Relaxed point defects in Ge4As2Te7 (R-3m)

Each is one defect in a periodic cell, named by the atoms that it adds and removes. Nearby atoms may have rearranged, and its site needn't be the most stable one. Unless it was free, the lattice is the bulk crystal's, which may come from another functional.

One interstitial Ge atom (As14Ge29Te49, charge +4), relaxed in r2SCAN+rVV10:
92
Lattice="-8.2817 -7.1722 0 2.0704 -10.7583 0 -4.1409 -2.3907 23.6841" pbc="T T T"
Te -2.03 -10.734 0.049
Te -8.241 -7.158 0.048
Te -4.082 -7.158 0.04
Te 0.051 -7.165 0.036
Te -4.093 -14.323 0.053
Te -6.165 -10.721 0.062
Te -2.02 -3.575 0.067
Ge -6.272 -13.16 1.591
Ge -2.079 -13.115 1.6
Ge -0.058 -9.583 1.614
Ge -4.187 -9.536 1.625
Ge -6.247 -6.017 1.572
Ge -2.072 -6.014 1.604
Ge -0.049 -2.412 1.673
Te -6.175 -15.539 3.517
Te -4.094 -11.905 3.526
Te 0.014 -11.943 3.55
Te -2.016 -8.338 3.549
Te -4.077 -4.764 3.54
Te -6.167 -8.317 3.568
Te 0.062 -4.752 3.58
Ge -4.164 -14.349 4.922
Ge -2.164 -10.773 5.132
Ge -6.215 -10.728 5.142
Ge 0.056 -7.241 5.139
Ge -4.128 -7.096 5.114
Ge -8.343 -7.189 5.207
Ge -2.107 -3.601 5.162
Te -6.165 -13.127 7.023
Te -2.019 -13.063 7.002
Te -6.209 -6.019 6.952
Te -0.033 -9.595 7.083
Te -8.224 -9.545 7.116
Te -4.083 -9.486 7.141
Te -1.955 -5.966 7.111
Ge -4.057 -14.408 8.155
As 0.005 -12.099 8.831
As -8.122 -12.032 8.845
As -6.304 -8.335 8.813
As -6.624 -15.815 8.942
As -2.118 -8.349 8.877
As -4.094 -11.484 9.038
As -3.68 -4.973 8.988
Te -8.299 -14.373 10.505
Te -6.234 -10.615 10.484
Te -2.048 -10.623 10.524
Te -8.375 -7.231 10.494
Te -4.048 -7.143 10.506
Te -1.928 -3.598 10.487
Te -4.128 -14.192 10.732
Te -8.232 -16.75 13.328
Te -6.173 -13.157 13.298
Te -2.004 -13.148 13.297
Te -8.248 -9.565 13.35
Te -4.111 -9.569 13.298
Te -6.158 -5.994 13.273
Te -2.005 -5.997 13.307
As -6.293 -15.553 14.788
As -8.384 -11.989 14.839
As -4.217 -11.996 14.775
As -10.432 -8.401 14.848
As -6.286 -8.376 14.803
As -2.156 -8.407 14.789
As -4.228 -4.815 14.77
Te -8.266 -14.35 16.743
Te -4.114 -14.342 16.733
Te -10.334 -10.76 16.744
Te -2.053 -10.759 16.748
Te -8.256 -7.168 16.749
Te -4.127 -7.169 16.741
Te -6.191 -10.76 16.756
Ge -8.357 -16.768 18.322
Ge -10.432 -13.188 18.317
Ge -6.282 -13.172 18.313
Ge -2.158 -13.158 18.325
Ge -8.352 -9.585 18.307
Ge -4.227 -9.583 18.312
Ge -6.288 -5.992 18.32
Te -10.316 -15.525 20.235
Te -6.176 -15.533 20.235
Te -8.245 -11.948 20.232
Te -4.097 -11.947 20.234
Te -10.305 -8.356 20.241
Te -6.167 -8.353 20.235
Te -4.103 -4.775 20.236
Ge -10.393 -17.967 21.822
Ge -8.357 -14.361 21.813
Ge -4.204 -14.37 21.799
Ge -10.419 -10.783 21.816
Ge -6.281 -10.773 21.787
Ge -8.339 -7.176 21.817
Ge -4.196 -7.186 21.803

One interstitial Ge atom (As14Ge29Te49, charge +2), loosely relaxed in r2SCAN+rVV10:
92
Lattice="-8.2817 -7.1722 0 2.0704 -10.7583 0 -4.1409 -2.3907 23.6841" pbc="T T T"
Te -4.137 -14.34 -0.002
Te -6.21 -10.753 0.005
Te -2.071 -10.751 0.004
Te -0.003 -7.17 0.004
Ge -6.241 -13.166 1.707
Ge -2.085 -13.13 1.718
Ge -4.152 -9.554 1.745
Ge -0.013 -9.594 1.712
Ge -6.193 -5.976 1.74
Ge -2.086 -6.008 1.708
Ge 0.006 -2.398 1.737
Te -6.216 -15.526 3.45
Te -4.156 -11.937 3.441
Te -0.026 -11.943 3.443
Te -6.231 -8.351 3.44
Te -2.082 -8.351 3.432
Te -4.167 -4.766 3.449
Te -0.012 -4.761 3.454
Ge -4.187 -14.37 5.172
Ge -6.259 -10.751 5.18
Ge -2.114 -10.82 5.171
Ge -8.319 -7.168 5.199
Ge -4.1 -7.151 5.152
Ge -0.009 -7.18 5.207
Ge -2.066 -3.604 5.229
Te -6.246 -13.129 6.866
Te -2.102 -13.132 6.893
Te -8.311 -9.557 6.901
Te -0.041 -9.555 6.876
Te -4.161 -9.545 6.905
Te -6.225 -5.978 6.869
Te -2.091 -5.97 6.889
As -6.237 -15.588 8.497
As -0.13 -12.039 8.702
As -8.267 -11.901 8.74
As -4.163 -11.904 8.692
As -2.137 -8.43 8.75
As -4.133 -4.866 8.73
As -6.191 -8.392 8.758
Te -4.173 -14.309 10.205
Te -8.351 -7.167 10.215
Te -8.352 -14.314 10.262
Te -6.267 -10.727 10.3
Te -2.158 -10.741 10.292
Te -4.197 -7.167 10.309
Te -2.139 -3.578 10.274
Ge -6.187 -15.546 11.843
Te -1.982 -13.153 13.385
Te -8.223 -9.587 13.377
Te -4.072 -9.566 13.403
Te -6.133 -5.997 13.429
Te -2.012 -5.972 13.369
Te -8.24 -16.758 13.473
Te -6.129 -13.14 13.466
As -8.302 -11.938 14.921
As -6.231 -8.443 14.944
As -4.062 -4.712 14.938
As -4.027 -11.879 14.975
As -10.335 -8.414 14.98
As -2.087 -8.291 14.954
As -6.189 -15.511 15.182
Te -8.257 -14.335 16.809
Te -4.094 -14.343 16.806
Te -10.322 -10.767 16.775
Te -6.176 -10.755 16.779
Te -2.034 -10.769 16.789
Te -8.241 -7.183 16.815
Te -4.119 -7.174 16.79
Ge -8.246 -16.719 18.502
Ge -10.393 -13.178 18.516
Ge -6.176 -13.164 18.489
Ge -2.029 -13.098 18.507
Ge -8.228 -9.574 18.513
Ge -4.145 -9.551 18.452
Ge -6.205 -5.976 18.477
Te -10.327 -15.542 20.232
Te -6.201 -15.538 20.228
Te -8.26 -11.957 20.239
Te -4.107 -11.953 20.239
Te -10.329 -8.37 20.239
Te -6.191 -8.377 20.228
Te -4.118 -4.789 20.248
Ge -8.305 -14.362 21.942
Ge -10.345 -10.778 21.941
Ge -6.224 -10.76 21.938
Ge -10.34 -17.956 21.96
Ge -4.135 -14.325 21.959
Ge -8.261 -7.168 21.976
Ge -4.125 -7.145 21.976
Te -10.348 -20.315 23.673
Te -8.277 -9.557 23.675
Te -6.206 -5.966 23.676

One interstitial Ge atom (As14Ge29Te49, charge +3, atomic moments summing to 0.6 μB), loosely relaxed in r2SCAN+rVV10:
92
Lattice="-8.2817 -7.1722 0 2.0704 -10.7583 0 -4.1409 -2.3907 23.6841" pbc="T T T"
Te -8.241 -7.154 0.043
Te -4.085 -7.153 0.042
Te 0.052 -7.166 0.037
Te -4.092 -14.32 0.054
Te -6.161 -10.725 0.059
Te -2.027 -10.738 0.052
Te -2.025 -3.575 0.062
Ge -6.278 -13.167 1.602
Ge -2.073 -13.119 1.619
Ge -0.072 -9.584 1.631
Ge -4.179 -9.526 1.638
Ge -6.256 -6.026 1.597
Ge -2.084 -6.027 1.628
Ge -0.05 -2.413 1.667
Te -6.174 -15.524 3.533
Te -4.087 -11.92 3.549
Te 0.024 -11.943 3.54
Te -6.17 -8.311 3.542
Te -2.025 -8.341 3.529
Te -4.079 -4.765 3.552
Te 0.054 -4.75 3.565
Ge -4.177 -14.356 4.959
Ge -6.238 -10.76 5.149
Ge -2.131 -10.806 5.149
Ge 0.026 -7.2 5.146
Ge -4.165 -7.123 5.127
Ge -8.306 -7.181 5.222
Ge -2.122 -3.586 5.172
Te -6.229 -13.085 6.962
Te -1.964 -13.049 6.989
Te -6.19 -6.089 6.956
Te -0.006 -9.57 7.072
Te -8.215 -9.537 7.098
Te -4.088 -9.516 7.14
Te -1.985 -5.953 7.096
Ge -4.102 -14.397 8.223
As -0.002 -12.089 8.782
As -8.15 -12.038 8.794
As -6.293 -8.348 8.763
As -6.596 -15.821 8.941
As -2.12 -8.337 8.868
As -3.726 -4.939 9.011
As -4.101 -11.515 9.066
Te -8.289 -14.369 10.483
Te -6.227 -10.639 10.488
Te -2.042 -10.624 10.515
Te -8.338 -7.21 10.485
Te -4.061 -7.138 10.489
Te -1.943 -3.574 10.481
Te -4.072 -14.235 10.892
Te -8.23 -16.761 13.324
Te -6.17 -13.157 13.264
Te -2.006 -13.151 13.268
Te -8.243 -9.564 13.347
Te -4.108 -9.559 13.289
Te -6.148 -5.976 13.263
Te -1.994 -5.994 13.295
As -6.288 -15.569 14.782
As -8.36 -12 14.804
As -4.216 -11.993 14.751
As -10.433 -8.396 14.845
As -6.286 -8.373 14.797
As -2.16 -8.406 14.796
As -4.221 -4.805 14.765
Te -8.26 -14.347 16.743
Te -4.11 -14.338 16.728
Te -10.337 -10.755 16.749
Te -2.05 -10.755 16.741
Te -8.247 -7.162 16.746
Te -4.123 -7.17 16.735
Te -6.193 -10.758 16.751
Ge -8.358 -16.763 18.324
Ge -10.428 -13.182 18.314
Ge -6.279 -13.163 18.319
Ge -2.147 -13.172 18.32
Ge -8.353 -9.589 18.31
Ge -4.231 -9.585 18.315
Ge -6.293 -5.984 18.324
Te -10.316 -15.525 20.233
Te -6.176 -15.529 20.232
Te -8.243 -11.945 20.229
Te -4.095 -11.948 20.236
Te -10.305 -8.352 20.241
Te -6.169 -8.352 20.236
Te -4.103 -4.772 20.24
Ge -10.394 -17.965 21.83
Ge -8.363 -14.365 21.822
Ge -4.208 -14.375 21.81
Ge -10.423 -10.783 21.826
Ge -6.279 -10.775 21.788
Ge -8.349 -7.174 21.823
Ge -4.197 -7.187 21.815

Te in place of one As atom (As13Ge28Te50, charge +1), relaxed in r2SCAN+rVV10:
91
Lattice="-8.2817 -7.1722 0 2.0704 -10.7583 0 -4.1409 -2.3907 23.6841" pbc="T T T"
Te -4.139 -14.353 0.01
Te -6.204 -10.76 0.009
Te -2.066 -10.763 0.014
Te -8.274 -7.178 0.016
Te -4.131 -7.177 0.012
Te 0.004 -7.179 0.01
Te -2.07 -3.589 0.009
Ge -2.102 -13.16 1.718
Ge -6.224 -13.143 1.716
Ge -4.146 -9.553 1.724
Ge -0.002 -9.563 1.713
Ge -6.2 -5.989 1.73
Ge -2.071 -5.948 1.722
Ge 0.001 -2.385 1.724
Te -6.22 -15.537 3.488
Te -4.16 -11.946 3.496
Te -0.019 -11.944 3.494
Te -6.235 -8.363 3.492
Te -2.091 -8.357 3.491
Te -4.152 -4.775 3.502
Te -0.015 -4.779 3.499
Ge -4.154 -14.325 5.242
Ge -2.093 -10.717 5.198
Ge -8.33 -7.191 5.209
Ge 0.025 -7.174 5.218
Ge -6.226 -10.757 5.272
Ge -4.159 -7.17 5.251
Ge -2.081 -3.588 5.252
Te -2.103 -13.086 6.949
Te -2.042 -6 6.931
Te -6.24 -13.137 6.971
Te -8.306 -9.554 6.973
Te -4.169 -9.554 6.973
Te -0.025 -9.556 6.98
Te -6.279 -5.98 6.954
As -6.288 -15.53 8.844
As -8.276 -11.945 8.816
As -4.182 -11.934 8.83
As 0.017 -11.919 8.824
As -6.228 -8.401 8.809
As -2.086 -8.417 8.832
Te -4.173 -4.771 8.781
Te -8.368 -14.33 10.378
Te -6.273 -10.73 10.363
Te -2.128 -10.748 10.37
Te -8.348 -7.138 10.372
Te -4.333 -14.251 10.47
Te -4.211 -7.306 10.464
Te -2.001 -3.492 10.453
Te -8.212 -16.757 13.322
Te -6.159 -13.162 13.318
Te -2 -13.17 13.312
Te -8.201 -9.58 13.332
Te -4.064 -9.597 13.321
Te -6.137 -6.002 13.312
Te -2.002 -5.992 13.313
As -6.205 -15.528 14.847
As -10.341 -8.352 14.848
As -4.129 -4.768 14.84
As -4.132 -11.952 14.851
As -8.289 -11.93 14.862
As -6.186 -8.349 14.853
As -2.056 -8.349 14.851
Te -8.252 -14.357 16.732
Te -4.109 -14.359 16.735
Te -10.324 -10.771 16.736
Te -6.182 -10.772 16.735
Te -2.038 -10.769 16.73
Te -8.249 -7.183 16.733
Te -4.104 -7.184 16.736
Ge -8.279 -16.729 18.397
Ge -10.349 -13.142 18.404
Ge -6.207 -13.143 18.394
Ge -2.071 -13.141 18.401
Ge -8.281 -9.557 18.402
Ge -4.138 -9.552 18.393
Ge -6.207 -5.971 18.398
Te -10.33 -15.555 20.215
Te -6.187 -15.553 20.215
Te -8.259 -11.97 20.213
Te -4.121 -11.97 20.212
Te -10.328 -8.38 20.213
Te -6.182 -8.38 20.211
Te -4.115 -4.794 20.217
Ge -10.365 -17.929 21.903
Ge -8.287 -14.345 21.909
Ge -4.147 -14.331 21.909
Ge -10.349 -10.753 21.904
Ge -6.214 -10.759 21.9
Ge -8.283 -7.163 21.906
Ge -4.142 -7.168 21.906

Te in place of one Ge atom (As14Ge27Te50, charge +2), loosely relaxed in r2SCAN+rVV10:
91
Lattice="-8.2817 -7.1722 0 2.0704 -10.7583 0 -4.1409 -2.3907 23.6841" pbc="T T T"
Te -4.137 -14.35 0.022
Te -6.197 -10.756 0.029
Te -2.046 -10.784 0.006
Te -8.266 -7.186 0.022
Te -4.127 -7.185 0.034
Te 0.008 -7.18 0.022
Te -2.068 -3.601 0.019
Ge -2.147 -13.198 1.67
Ge -6.233 -13.085 1.672
Ge -4.089 -9.563 1.688
Ge -0.018 -9.55 1.706
Ge -6.218 -5.977 1.71
Ge -2.08 -5.972 1.739
Ge -0.022 -2.4 1.699
Te -6.236 -15.459 3.48
Te -4.151 -11.958 3.515
Te -0.077 -11.979 3.481
Te -6.131 -8.422 3.454
Te -2.076 -8.372 3.52
Te -4.149 -4.782 3.522
Te -0.01 -4.782 3.535
Te -8.321 -7.16 5.219
Ge -4.133 -14.306 5.267
Ge -6.227 -10.796 5.27
Ge -2.126 -10.746 5.281
Ge -4.133 -7.169 5.274
Ge -0.048 -7.129 5.288
Ge -2.112 -3.612 5.278
Te -6.241 -13.146 7.016
Te -2.103 -13.148 7.018
Te -8.306 -9.63 7.05
Te -4.167 -9.554 7.027
Te -2.102 -5.959 7.02
Te -6.178 -5.938 7.039
Te -0.106 -9.518 7.079
As -4.176 -11.954 8.827
As -0.036 -11.95 8.85
As -6.242 -15.54 8.871
As -8.291 -12.014 8.865
As -6.23 -8.372 8.864
As -2.16 -8.374 8.862
As -4.135 -4.731 8.904
Te -8.347 -14.351 10.416
Te -4.198 -14.322 10.391
Te -6.27 -10.75 10.394
Te -2.141 -10.737 10.384
Te -8.35 -7.163 10.391
Te -4.228 -7.143 10.42
Te -2.113 -3.575 10.411
Te -8.207 -16.755 13.303
Te -6.136 -13.16 13.309
Te -1.996 -13.168 13.302
Te -8.203 -9.587 13.304
Te -4.06 -9.587 13.292
Te -6.14 -5.991 13.303
Te -1.989 -6.004 13.288
As -6.207 -15.51 14.829
As -8.271 -11.923 14.815
As -4.133 -11.93 14.826
As -10.337 -8.361 14.82
As -2.065 -8.356 14.799
As -6.198 -8.336 14.827
As -4.132 -4.762 14.808
Te -8.248 -14.356 16.727
Te -4.109 -14.356 16.734
Te -10.312 -10.768 16.73
Te -6.18 -10.773 16.725
Te -2.033 -10.769 16.733
Te -8.243 -7.178 16.728
Te -4.102 -7.193 16.73
Ge -6.237 -13.143 18.347
Ge -8.285 -16.704 18.362
Ge -10.358 -13.136 18.374
Ge -2.065 -13.136 18.363
Ge -4.14 -9.555 18.359
Ge -8.292 -9.54 18.364
Ge -6.2 -5.971 18.363
Te -10.326 -15.554 20.215
Te -6.178 -15.56 20.22
Te -8.256 -11.971 20.213
Te -4.117 -11.975 20.221
Te -10.326 -8.384 20.213
Te -6.177 -8.38 20.224
Te -4.103 -4.804 20.22
Ge -10.409 -17.943 21.85
Ge -4.138 -14.351 21.877
Ge -8.287 -14.34 21.85
Ge -6.224 -10.757 21.87
Ge -10.354 -10.72 21.864
Ge -8.283 -7.163 21.864
Ge -4.151 -7.163 21.875

As in place of one Te atom (As15Ge28Te48, charge -1), relaxed in r2SCAN+rVV10:
91
Lattice="-8.2817 -7.1722 0 2.0704 -10.7583 0 -4.1409 -2.3907 23.6841" pbc="T T T"
Ge -6.16 -13.065 1.767
Ge -2.028 -13.078 1.779
Ge -4.099 -9.486 1.782
Ge 0.04 -9.483 1.783
Ge -6.164 -5.935 1.789
Ge -2.034 -5.902 1.789
Ge 0.039 -2.302 1.781
Te -6.283 -15.623 3.466
Te -4.2 -12.048 3.458
Te -0.072 -12.047 3.462
Te -2.139 -8.462 3.461
Te -6.285 -8.449 3.452
Te -4.21 -4.88 3.471
Te -0.063 -4.858 3.459
Ge -4.105 -14.254 5.344
Ge -8.223 -7.083 5.287
Ge -4.1 -7.094 5.323
Ge 0.068 -7.052 5.322
Ge -2.032 -3.502 5.304
Ge -6.154 -10.76 5.36
Ge -2.067 -10.68 5.357
Te -6.263 -13.182 6.945
Te -2.129 -13.196 6.983
Te -8.33 -9.625 6.976
Te -4.193 -9.63 6.975
Te -0.049 -9.594 6.971
Te -6.274 -6.03 6.971
Te -2.135 -6.028 6.977
As -8.239 -11.818 8.89
As -4.072 -11.796 8.875
As 0.202 -11.719 8.875
As -2.029 -8.258 8.892
As -4.089 -4.641 8.923
As -6.33 -8.151 9.007
As -6.163 -15.669 9.065
As -8.327 -7.148 10.318
Te -8.368 -14.429 10.446
Te -6.333 -10.753 10.436
Te -2.119 -10.761 10.394
Te -4.274 -7.171 10.448
Te -2.132 -3.597 10.427
Te -4.228 -14.42 10.478
Te -6.2 -13.225 13.236
Te -8.273 -9.605 13.248
Te -4.125 -9.633 13.249
Te -6.206 -6.055 13.243
Te -2.05 -6.05 13.238
Te -8.238 -16.815 13.258
Te -2.051 -13.206 13.254
As -6.108 -15.425 14.814
As -8.178 -11.823 14.79
As -4.027 -11.827 14.828
As -10.236 -8.249 14.841
As -6.091 -8.247 14.826
As -1.942 -8.25 14.815
As -4.039 -4.664 14.805
Te -8.306 -14.417 16.658
Te -4.174 -14.421 16.669
Te -10.387 -10.837 16.667
Te -6.249 -10.841 16.666
Te -2.105 -10.835 16.67
Te -4.165 -7.251 16.667
Te -8.311 -7.246 16.673
Ge -8.229 -16.654 18.399
Ge -10.302 -13.068 18.401
Ge -6.158 -13.069 18.395
Ge -2.022 -13.079 18.392
Ge -8.236 -9.494 18.398
Ge -4.101 -9.487 18.398
Ge -6.154 -5.894 18.395
Te -10.413 -15.65 20.148
Te -10.41 -8.48 20.148
Te -6.268 -15.651 20.154
Te -8.343 -12.064 20.151
Te -4.201 -12.069 20.157
Te -6.273 -8.48 20.151
Te -4.2 -4.895 20.15
Ge -10.308 -17.854 21.938
Ge -8.244 -14.285 21.937
Ge -4.104 -14.269 21.948
Ge -10.316 -10.682 21.947
Ge -6.168 -10.69 21.934
Ge -8.244 -7.097 21.942
Ge -4.106 -7.101 21.941
Te -8.351 -16.841 23.643
Te -10.423 -13.25 23.642
Te -6.281 -13.256 23.647
Te -4.212 -9.669 23.648
Te -6.276 -6.087 23.648
Te -4.208 -2.484 23.643
Te -8.351 -9.666 23.65

As in place of one Ge atom (As15Ge27Te49, charge +1), relaxed in r2SCAN+rVV10:
91
Lattice="-8.2817 -7.1722 0 2.0704 -10.7583 0 -4.1409 -2.3907 23.6841" pbc="T T T"
Ge -6.24 -13.142 1.771
Ge -2.059 -13.146 1.761
Ge -4.131 -9.597 1.778
Ge 0.005 -9.565 1.754
Ge -6.204 -5.976 1.757
Ge -2.073 -5.977 1.755
Ge 0.043 -2.366 1.787
Te -6.234 -15.535 3.465
Te -0.026 -11.954 3.479
Te -4.165 -11.944 3.458
Te -6.245 -8.372 3.463
Te -2.096 -8.365 3.475
Te -4.169 -4.774 3.476
Te -0.026 -4.78 3.468
Ge -4.145 -14.363 5.287
Ge -6.218 -10.759 5.287
Ge -2.072 -10.762 5.269
Ge -8.294 -7.171 5.28
Ge -4.115 -7.165 5.291
Ge -0.002 -7.178 5.275
Ge -2.077 -3.581 5.279
Te -6.248 -13.143 6.949
Te -2.108 -13.148 6.946
Te -8.315 -9.559 6.945
Te -0.038 -9.56 6.944
Te -6.242 -5.968 6.948
Te -2.105 -5.972 6.944
Te -4.176 -9.557 6.951
As -6.225 -15.558 8.815
As -8.278 -11.964 8.824
As -4.153 -11.965 8.814
As -0.018 -11.959 8.823
As -6.218 -8.387 8.813
As -2.08 -8.365 8.824
As -4.156 -4.784 8.818
Te -4.219 -14.341 10.346
Te -2.14 -10.737 10.349
Te -4.21 -7.159 10.346
Te -2.138 -3.571 10.348
Te -8.351 -14.326 10.358
Te -6.283 -10.745 10.356
Te -8.357 -7.166 10.352
Te -8.223 -16.756 13.332
Te -6.149 -13.175 13.327
Te -2.01 -13.17 13.333
Te -8.211 -9.59 13.33
Te -4.07 -9.589 13.322
Te -6.152 -6.004 13.325
Te -2.006 -5.995 13.328
As -6.231 -15.539 14.85
As -8.259 -11.945 14.875
As -4.127 -11.939 14.864
As -10.317 -8.382 14.868
As -6.191 -8.326 14.857
As -2.06 -8.347 14.865
As -4.11 -4.765 14.868
Te -8.253 -14.359 16.717
Te -4.107 -14.355 16.732
Te -10.325 -10.774 16.711
Te -6.187 -10.782 16.732
Te -2.042 -10.77 16.721
Te -8.253 -7.187 16.722
Te -4.118 -7.187 16.727
Ge -8.27 -16.731 18.409
Ge -2.093 -13.167 18.372
Ge -10.341 -13.148 18.422
Ge -6.211 -13.108 18.385
Ge -8.277 -9.557 18.41
Ge -4.1 -9.566 18.395
Ge -6.199 -5.977 18.407
Te -10.339 -15.554 20.185
Te -6.195 -15.578 20.212
Te -8.268 -11.975 20.193
Te -4.121 -11.973 20.187
Te -10.31 -8.37 20.212
Te -6.195 -8.386 20.193
Te -4.119 -4.79 20.189
Ge -10.35 -17.928 21.932
Ge -8.271 -14.338 21.931
Ge -4.13 -14.335 21.93
Ge -10.354 -10.761 21.923
Ge -6.206 -10.763 21.922
As -8.275 -7.164 21.931
Ge -4.13 -7.171 21.921
Te -6.242 -5.997 23.65
Te -8.282 -16.743 23.67
Te -10.359 -13.155 23.675
Te -6.217 -13.151 23.673
Te -4.141 -9.57 23.674
Te -8.285 -9.549 23.654
Te -4.15 -2.402 23.673

Ge in place of one Te atom (As14Ge29Te48, charge -2), loosely relaxed in r2SCAN+rVV10:
91
Lattice="-8.2817 -7.1722 0 2.0704 -10.7583 0 -4.1409 -2.3907 23.6841" pbc="T T T"
Ge -6.149 -13.073 1.775
Ge -2.034 -13.125 1.824
Ge -4.087 -9.534 1.809
Ge 0.026 -9.53 1.823
Ge -6.146 -5.96 1.793
Ge -2.021 -5.928 1.81
Ge 0.028 -2.33 1.817
Te -4.227 -12.008 3.438
Te -6.308 -8.4 3.435
Te -6.307 -15.592 3.468
Te -0.101 -12.019 3.464
Te -2.156 -8.426 3.454
Te -4.224 -4.85 3.457
Te -0.085 -4.831 3.454
Ge -8.217 -7.096 5.328
Ge -4.069 -14.367 5.404
Ge -6.148 -10.782 5.407
Ge -2.067 -10.676 5.429
Ge -4.136 -7.161 5.432
Ge 0.083 -7.145 5.37
Ge -1.981 -3.544 5.357
Te -6.268 -13.17 6.957
Te -2.134 -13.197 7.006
Te -8.334 -9.6 6.999
Te -4.208 -9.608 6.991
Te -0.058 -9.586 7.005
Te -6.295 -6.018 6.978
Te -2.151 -6.021 7.005
As -8.165 -11.868 8.88
As -4.018 -11.947 8.915
As -2.006 -8.316 8.935
As -4.069 -4.691 8.926
As 0.196 -11.853 9.076
As -6.194 -15.786 9.224
As -6.368 -8.257 9.261
Te -2.119 -10.801 10.427
Te -2.147 -3.568 10.435
Te -8.354 -14.408 10.451
Te -4.256 -14.403 10.486
Te -6.33 -10.762 10.495
Te -4.269 -7.183 10.521
Ge -8.378 -7.214 10.689
Te -8.23 -16.797 13.15
Te -8.296 -9.549 13.146
Te -6.205 -13.182 13.201
Te -2.064 -13.173 13.218
Te -4.14 -9.592 13.198
Te -6.19 -6.001 13.19
Te -2.045 -6.009 13.204
As -1.87 -8.248 14.75
As -6.037 -15.406 14.789
As -8.142 -11.814 14.752
As -3.987 -11.812 14.8
As -10.19 -8.245 14.761
As -6.044 -8.225 14.785
As -4.003 -4.664 14.769
Te -8.325 -14.374 16.603
Te -4.188 -14.386 16.618
Te -10.397 -10.804 16.609
Te -6.261 -10.803 16.609
Te -2.118 -10.806 16.622
Te -8.333 -7.214 16.62
Te -4.177 -7.223 16.613
Ge -8.212 -16.651 18.357
Ge -10.276 -13.067 18.37
Ge -6.139 -13.063 18.376
Ge -1.993 -13.083 18.367
Ge -8.215 -9.492 18.367
Ge -4.073 -9.504 18.371
Ge -6.137 -5.93 18.362
Te -10.432 -15.616 20.101
Te -6.301 -15.609 20.101
Te -8.363 -12.022 20.102
Te -4.218 -12.028 20.111
Te -10.432 -8.443 20.098
Te -6.299 -8.441 20.105
Te -4.231 -4.86 20.104
Ge -10.304 -17.863 21.928
Ge -8.242 -14.297 21.934
Ge -4.09 -14.294 21.937
Ge -10.309 -10.683 21.939
Ge -6.155 -10.718 21.924
Ge -8.228 -7.112 21.924
Ge -4.103 -7.121 21.934
Te -8.366 -16.792 23.605
Te -10.455 -13.212 23.621
Te -6.305 -13.218 23.618
Te -2.161 -13.209 23.616
Te -8.372 -9.619 23.616
Te -4.232 -9.643 23.613
Te -6.301 -6.053 23.611

Ge in place of one As atom (As13Ge29Te49, charge -1), relaxed in r2SCAN+rVV10:
91
Lattice="-8.2817 -7.1722 0 2.0704 -10.7583 0 -4.1409 -2.3907 23.6841" pbc="T T T"
Ge -6.196 -13.081 1.778
Ge -2.045 -13.079 1.763
Ge -4.112 -9.487 1.766
Ge 0.02 -9.489 1.769
Ge -6.195 -5.904 1.767
Ge -2.048 -5.92 1.783
Ge 0.021 -2.338 1.777
Te -6.3 -15.644 3.473
Te -0.088 -12.059 3.473
Te -4.23 -12.046 3.475
Te -6.299 -8.471 3.48
Te -2.151 -8.464 3.463
Te -4.232 -4.882 3.479
Te -0.088 -4.883 3.474
Ge -4.122 -14.252 5.311
Ge -6.188 -10.682 5.29
Ge -2.054 -10.715 5.319
Ge -8.26 -7.083 5.305
Ge -4.115 -7.1 5.291
Ge 0.004 -7.114 5.32
Ge -2.066 -3.501 5.294
Te -2.149 -13.206 6.947
Te -6.291 -13.212 6.974
Te -8.371 -9.624 6.969
Te -4.226 -9.633 6.967
Te -0.082 -9.632 6.962
Te -6.286 -6.038 6.968
Te -2.145 -6.048 6.965
As -6.175 -15.396 8.847
As -2.039 -8.236 8.849
As -4.121 -11.853 8.87
As 0.032 -11.88 8.897
As -8.288 -11.798 8.884
As -6.186 -8.241 8.874
Ge -4.15 -4.733 8.855
Te -8.4 -14.37 10.398
Te -4.265 -14.37 10.395
Te -6.308 -10.788 10.4
Te -2.168 -10.809 10.408
Te -8.381 -7.198 10.408
Te -4.253 -7.237 10.425
Te -2.135 -3.597 10.409
Te -8.233 -16.78 13.26
Te -6.169 -13.187 13.284
Te -2.014 -13.209 13.254
Te -8.196 -9.6 13.289
Te -4.084 -9.635 13.262
Te -6.169 -6.032 13.252
Te -2.018 -6.017 13.256
As -6.047 -15.396 14.841
As -3.966 -11.836 14.822
As -10.182 -8.213 14.84
As -6.07 -8.249 14.809
As -1.921 -8.222 14.813
As -3.977 -4.65 14.824
As -8.087 -11.805 14.855
Te -8.29 -14.404 16.696
Te -4.141 -14.406 16.694
Te -10.358 -10.819 16.693
Te -6.206 -10.816 16.698
Te -2.067 -10.821 16.689
Te -8.282 -7.232 16.694
Te -4.137 -7.231 16.699
Ge -8.209 -16.649 18.402
Ge -10.287 -13.068 18.392
Ge -6.145 -13.062 18.403
Ge -1.993 -13.058 18.394
Ge -8.212 -9.484 18.399
Ge -4.061 -9.465 18.399
Ge -6.128 -5.892 18.4
Te -10.4 -15.647 20.18
Te -6.256 -15.649 20.176
Te -8.333 -12.061 20.177
Te -4.191 -12.065 20.179
Te -10.402 -8.476 20.178
Te -6.262 -8.473 20.173
Te -4.193 -4.888 20.178
Ge -10.32 -17.868 21.941
Ge -8.248 -14.273 21.931
Ge -4.105 -14.279 21.938
Ge -10.321 -10.684 21.944
Ge -6.178 -10.691 21.928
Ge -8.251 -7.1 21.938
Ge -4.107 -7.097 21.939
Te -8.362 -16.845 23.666
Te -10.424 -13.26 23.669
Te -6.287 -13.259 23.667
Te -8.352 -9.667 23.664
Te -4.218 -9.673 23.665
Te -6.288 -6.086 23.667
Te -4.215 -2.506 23.666
